Relaxed structures from a DFT study of the etch step (*Ge)(*GeH)2GeH + HF(g) → (*GeH)2GeHF + *GeH (HF breaking the Ge-Ge back bond) on Ge(110), with one H on each top Ge atom

They can include metastable forms, forms that only their symmetry keeps from distorting, and reference structures, such as a clean host or a free molecule. Many lattices were held, and may come from another functional. Learned potentials proposed many of the starting structures, and made any amorphous part.

A slab (1 F, 60 Ge and 25 H atoms), relaxed in r2SCAN+rVV10 with the first 24 atoms held:
86
Lattice="11.9997 0 0 0 11.3135 0 0 0 25" pbc="T T F"
H 2 0.518 6
H 6 0.518 6
H 10 0.518 6
H 0 3.724 6
H 4 3.724 6
H 8 3.724 6
H 2 6.175 6
H 6 6.175 6
H 10 6.175 6
H 0 9.381 6
H 4 9.381 6
H 8 9.381 6
Ge 2 1.414 7.253
Ge 6 1.414 7.253
Ge 10 1.414 7.253
Ge 0 2.828 7.253
Ge 4 2.828 7.253
Ge 8 2.828 7.253
Ge 2 7.071 7.253
Ge 6 7.071 7.253
Ge 10 7.071 7.253
Ge 0 8.485 7.253
Ge 4 8.485 7.253
Ge 8 8.485 7.253
Ge 2.002 0 9.239
Ge 6.001 -0.001 9.238
Ge 10 0 9.238
Ge 0.001 4.243 9.238
Ge 4.001 4.241 9.24
Ge 7.999 4.241 9.241
Ge 2.001 5.656 9.237
Ge 6 5.656 9.239
Ge 10 5.656 9.238
Ge 0.001 9.9 9.242
Ge 4.001 9.897 9.241
Ge 8.001 9.898 9.24
Ge 2 1.411 11.237
Ge 6 1.41 11.234
Ge 10 1.413 11.236
Ge 0 2.829 11.235
Ge 4.001 2.83 11.242
Ge 7.998 2.831 11.243
Ge 2.001 7.066 11.237
Ge 6.002 7.068 11.24
Ge 10.002 7.067 11.237
Ge 0.002 8.487 11.242
Ge 4.002 8.485 11.239
Ge 8.001 8.486 11.237
Ge 1.998 -0.001 13.235
Ge 10.002 0 13.233
Ge 4.003 4.249 13.239
Ge 7.994 4.249 13.241
Ge 11.998 4.237 13.235
Ge 1.997 5.654 13.234
Ge 10.001 5.655 13.235
Ge 0 9.894 13.245
Ge 3.994 9.894 13.238
Ge 8.005 9.896 13.234
Ge 5.999 11.303 13.226
Ge 5.999 5.675 13.253
Ge 1.998 1.422 15.215
Ge 10.003 1.421 15.215
Ge 6 1.45 15.176
Ge 0 2.813 15.216
Ge 3.99 2.818 15.214
Ge 8.011 2.818 15.215
Ge 1.997 7.076 15.215
Ge 6 7.106 15.235
Ge 10.001 7.077 15.215
Ge -0.001 8.463 15.223
Ge 3.987 8.473 15.219
Ge 8.012 8.475 15.215
H 2.006 0.519 16.472
H 9.995 0.516 16.471
H 6 0.569 16.46
H -0.001 3.718 16.473
H 4.01 3.712 16.478
H 7.991 3.711 16.48
H 2 6.167 16.469
H 6.002 6.195 16.487
H 9.995 6.169 16.469
H -0.001 9.368 16.48
H 3.947 9.392 16.46
H 8.051 9.395 16.457
H 5.995 10.542 17.535
F 5.99 9.808 18.106

A slab (1 F, 60 Ge and 25 H atoms), relaxed in r2SCAN+rVV10 with the first 24 atoms held:
86
Lattice="11.9997 0 0 0 11.3135 0 0 0 25" pbc="T T F"
H 2 0.518 6
H 6 0.518 6
H 10 0.518 6
H 0 3.724 6
H 4 3.724 6
H 8 3.724 6
H 2 6.175 6
H 6 6.175 6
H 10 6.175 6
H 0 9.381 6
H 4 9.381 6
H 8 9.381 6
Ge 2 1.414 7.253
Ge 6 1.414 7.253
Ge 10 1.414 7.253
Ge 0 2.828 7.253
Ge 4 2.828 7.253
Ge 8 2.828 7.253
Ge 2 7.071 7.253
Ge 6 7.071 7.253
Ge 10 7.071 7.253
Ge 0 8.485 7.253
Ge 4 8.485 7.253
Ge 8 8.485 7.253
Ge 2.002 0.001 9.239
Ge 6.001 -0.001 9.238
Ge 10 0 9.237
Ge 0.003 4.241 9.24
Ge 4.002 4.243 9.239
Ge 8.001 4.243 9.239
Ge 2.002 5.656 9.237
Ge 6.001 5.657 9.238
Ge 10.003 5.656 9.237
Ge 0.001 9.9 9.239
Ge 4 9.899 9.239
Ge 8 9.898 9.239
Ge 2.006 1.414 11.237
Ge 6.006 1.415 11.234
Ge 10.003 1.413 11.234
Ge 0.005 2.829 11.238
Ge 4.007 2.833 11.24
Ge 8.005 2.835 11.24
Ge 2.005 7.067 11.235
Ge 6.004 7.067 11.238
Ge 10.005 7.067 11.234
Ge 0.006 8.486 11.237
Ge 4.006 8.485 11.236
Ge 8.005 8.485 11.235
Ge 0 4.24 13.235
Ge 4.006 4.249 13.237
Ge 7.998 4.251 13.238
Ge 2.001 5.656 13.233
Ge 10.003 5.659 13.235
Ge 0.002 9.895 13.239
Ge 4 9.894 13.236
Ge 8.004 9.892 13.236
Ge 2.002 11.311 13.233
Ge 6.003 11.304 13.223
Ge 10.001 11.309 13.229
Ge 6.001 5.674 13.252
Ge 1.998 1.421 15.215
Ge 6.001 1.446 15.178
Ge 10.002 1.419 15.209
Ge 0 2.811 15.213
Ge 3.991 2.816 15.212
Ge 8.01 2.817 15.213
Ge 1.997 7.08 15.211
Ge 5.997 7.103 15.237
Ge 9.998 7.084 15.213
Ge -0.001 8.468 15.219
Ge 3.988 8.476 15.22
Ge 8.004 8.478 15.221
H 2.004 0.52 16.475
H 9.997 0.517 16.467
H 6.003 0.55 16.45
H 4.011 3.71 16.476
H 7.993 3.709 16.478
H 11.996 3.713 16.472
H 2.001 6.172 16.466
H 5.998 6.191 16.487
H 9.996 6.173 16.465
H 0 9.373 16.475
H 3.948 9.391 16.466
H 8.034 9.396 16.465
H 5.956 10.5 17.548
F 5.96 9.813 18.175

A slab (1 F, 60 Ge and 25 H atoms), relaxed in r2SCAN+rVV10 with the first 24 atoms held:
86
Lattice="11.9997 0 0 0 11.3135 0 0 0 25" pbc="T T F"
H 2 0.518 6
H 6 0.518 6
H 10 0.518 6
H 0 3.724 6
H 4 3.724 6
H 8 3.724 6
H 2 6.175 6
H 6 6.175 6
H 10 6.175 6
H 0 9.381 6
H 4 9.381 6
H 8 9.381 6
Ge 2 1.414 7.253
Ge 6 1.414 7.253
Ge 10 1.414 7.253
Ge 0 2.828 7.253
Ge 4 2.828 7.253
Ge 8 2.828 7.253
Ge 2 7.071 7.253
Ge 6 7.071 7.253
Ge 10 7.071 7.253
Ge 0 8.485 7.253
Ge 4 8.485 7.253
Ge 8 8.485 7.253
Ge 2.003 0 9.237
Ge 10.003 0.001 9.238
Ge 0.002 4.244 9.239
Ge 4.003 4.243 9.241
Ge 8.001 4.244 9.239
Ge 2.003 5.657 9.239
Ge 6.002 5.658 9.239
Ge 10.002 5.657 9.238
Ge 0.003 9.898 9.241
Ge 4.001 9.898 9.24
Ge 8.003 9.899 9.24
Ge 6.002 11.311 9.234
Ge 2.008 1.414 11.233
Ge 6.008 1.416 11.227
Ge 10.009 1.415 11.236
Ge 0.009 2.834 11.24
Ge 4.008 2.832 11.242
Ge 8.01 2.834 11.241
Ge 2.008 7.066 11.241
Ge 6.006 7.066 11.241
Ge 10.008 7.069 11.237
Ge 0.009 8.486 11.241
Ge 4.007 8.486 11.24
Ge 8.007 8.485 11.24
Ge 2.008 0.006 13.231
Ge 10.011 0.001 13.232
Ge 0.008 4.245 13.242
Ge 8.009 4.25 13.24
Ge 2.01 5.66 13.245
Ge 6.004 5.658 13.243
Ge 10.011 5.664 13.239
Ge 0.012 9.899 13.239
Ge 4.005 9.899 13.239
Ge 8.013 9.898 13.238
Ge 6.009 11.304 13.212
Ge 4.006 4.235 13.25
Ge 1.992 1.408 15.225
Ge 6.015 1.439 15.169
Ge 10.009 1.423 15.213
Ge 0.007 2.813 15.217
Ge 3.991 2.795 15.23
Ge 8.016 2.818 15.214
Ge 2.007 7.093 15.221
Ge 6.002 7.091 15.219
Ge 10.006 7.094 15.216
Ge 0.007 8.479 15.222
Ge 4.006 8.482 15.224
Ge 8.002 8.475 15.219
H 6.074 0.493 16.41
H 1.973 0.491 16.467
H 10 0.516 16.469
H 0.001 3.715 16.476
H 4.017 3.693 16.49
H 7.99 3.709 16.48
H 2.006 6.185 16.476
H 5.999 6.184 16.474
H 10 6.185 16.471
H 0.002 9.386 16.477
H 4.004 9.392 16.478
H 8 9.382 16.475
H 4.856 0.526 17.535
F 4.149 0.581 18.14

A slab (1 F, 60 Ge and 25 H atoms), relaxed in r2SCAN+rVV10 with the first 24 atoms held:
86
Lattice="11.9997 0 0 0 11.3135 0 0 0 25" pbc="T T F"
H 2 0.518 6
H 6 0.518 6
H 10 0.518 6
H 0 3.724 6
H 4 3.724 6
H 8 3.724 6
H 2 6.175 6
H 6 6.175 6
H 10 6.175 6
H 0 9.381 6
H 4 9.381 6
H 8 9.381 6
Ge 2 1.414 7.253
Ge 6 1.414 7.253
Ge 10 1.414 7.253
Ge 0 2.828 7.253
Ge 4 2.828 7.253
Ge 8 2.828 7.253
Ge 2 7.071 7.253
Ge 6 7.071 7.253
Ge 10 7.071 7.253
Ge 0 8.485 7.253
Ge 4 8.485 7.253
Ge 8 8.485 7.253
Ge 2 0.002 9.241
Ge 10 0.002 9.24
Ge 3.997 4.247 9.243
Ge 8 4.245 9.242
Ge 11.998 4.241 9.24
Ge 1.995 5.66 9.24
Ge 5.999 5.657 9.237
Ge 10.001 5.659 9.24
Ge 0 9.901 9.24
Ge 3.996 9.897 9.239
Ge 8.004 9.897 9.24
Ge 6 11.304 9.217
Ge 2.004 1.418 11.238
Ge 6.001 1.409 11.191
Ge 10.002 1.418 11.238
Ge 0.002 2.836 11.246
Ge 4.007 2.829 11.242
Ge 7.997 2.827 11.24
Ge 1.992 7.066 11.243
Ge 6 7.072 11.231
Ge 10.007 7.066 11.242
Ge 0 8.5 11.248
Ge 3.995 8.481 11.237
Ge 8.005 8.482 11.238
Ge 6.001 11.274 13.135
Ge 2.02 0.011 13.239
Ge 9.982 0.01 13.238
Ge 4.017 4.24 13.246
Ge 7.987 4.241 13.241
Ge 2.004 5.652 13.245
Ge 6.002 5.672 13.236
Ge 9.999 5.653 13.243
Ge 0.001 9.927 13.246
Ge 4 9.887 13.236
Ge 8.002 9.887 13.236
Ge 0.001 4.233 13.257
H 6.001 0.927 14.328
Ge 2.029 1.413 15.237
Ge 9.97 1.412 15.235
Ge 0 2.781 15.228
Ge 2 7.097 15.216
Ge 6.001 7.092 15.22
Ge 10.005 7.099 15.214
Ge 0.004 8.487 15.209
Ge 4.003 8.481 15.23
Ge 8 8.48 15.231
Ge 3.881 3.008 15.357
Ge 8.12 3.009 15.353
Ge 6.001 2.342 16.402
H 3.383 4.091 16.355
H 8.619 4.092 16.35
H 2.027 0.5 16.487
H 9.972 0.499 16.485
H -0.001 3.686 16.486
H 1.976 6.211 16.485
H 5.999 6.161 16.463
H 10.03 6.212 16.483
H 0.003 9.381 16.474
H 4.006 9.396 16.477
H 7.998 9.395 16.478
F 6.003 0.59 16.654
H 6.002 2.855 17.858

A slab (1 F, 60 Ge and 25 H atoms), relaxed in r2SCAN+rVV10 with the first 24 atoms held:
86
Lattice="11.9997 0 0 0 11.3135 0 0 0 25" pbc="T T F"
H 2 0.518 6
H 6 0.518 6
H 10 0.518 6
H 0 3.724 6
H 4 3.724 6
H 8 3.724 6
H 2 6.175 6
H 6 6.175 6
H 10 6.175 6
H 0 9.381 6
H 4 9.381 6
H 8 9.381 6
Ge 2 1.414 7.253
Ge 6 1.414 7.253
Ge 10 1.414 7.253
Ge 0 2.828 7.253
Ge 4 2.828 7.253
Ge 8 2.828 7.253
Ge 2 7.071 7.253
Ge 6 7.071 7.253
Ge 10 7.071 7.253
Ge 0 8.485 7.253
Ge 4 8.485 7.253
Ge 8 8.485 7.253
Ge 2 0.001 9.24
Ge 10.001 0.003 9.24
Ge 0 4.24 9.241
Ge 3.998 4.244 9.244
Ge 8.002 4.244 9.243
Ge 1.996 5.658 9.24
Ge 6 5.655 9.236
Ge 10.003 5.658 9.24
Ge 0 9.9 9.24
Ge 3.998 9.897 9.239
Ge 8.005 9.897 9.24
Ge 6.001 11.305 9.219
Ge 2.002 1.414 11.241
Ge 5.999 1.408 11.196
Ge 9.999 1.417 11.239
Ge 0.001 2.834 11.247
Ge 4.003 2.827 11.243
Ge 7.995 2.827 11.243
Ge 1.993 7.066 11.242
Ge 6 7.068 11.232
Ge 10.007 7.066 11.243
Ge 0 8.499 11.248
Ge 3.996 8.48 11.237
Ge 8.005 8.48 11.238
Ge 6.001 11.271 13.141
Ge 2.022 0.008 13.243
Ge 9.983 0.007 13.238
Ge 4.014 4.241 13.245
Ge 7.988 4.24 13.245
Ge 2.003 5.655 13.245
Ge 6.001 5.67 13.238
Ge 9.998 5.654 13.247
Ge 0.001 9.924 13.247
Ge 4.002 9.884 13.238
Ge 8.002 9.884 13.239
Ge 0.001 4.234 13.258
H 6.001 0.914 14.344
Ge 2.033 1.414 15.239
Ge 9.974 1.41 15.236
Ge 0.002 2.78 15.228
Ge 2 7.099 15.218
Ge 6 7.087 15.225
Ge 10.004 7.099 15.22
Ge 0.002 8.486 15.212
Ge 4.004 8.481 15.235
Ge 7.997 8.479 15.235
Ge 3.88 3.016 15.36
Ge 8.128 3.013 15.36
H 8.638 4.098 16.35
Ge 6.003 2.372 16.414
H 3.371 4.1 16.352
H 2.031 0.503 16.49
H 9.976 0.497 16.486
H 0 3.683 16.487
H 1.975 6.211 16.485
H 5.998 6.156 16.468
H 10.032 6.212 16.488
H 0.003 9.383 16.475
H 4.008 9.397 16.481
H 7.994 9.394 16.481
F 6.001 0.623 16.685
H 6.004 2.906 17.862
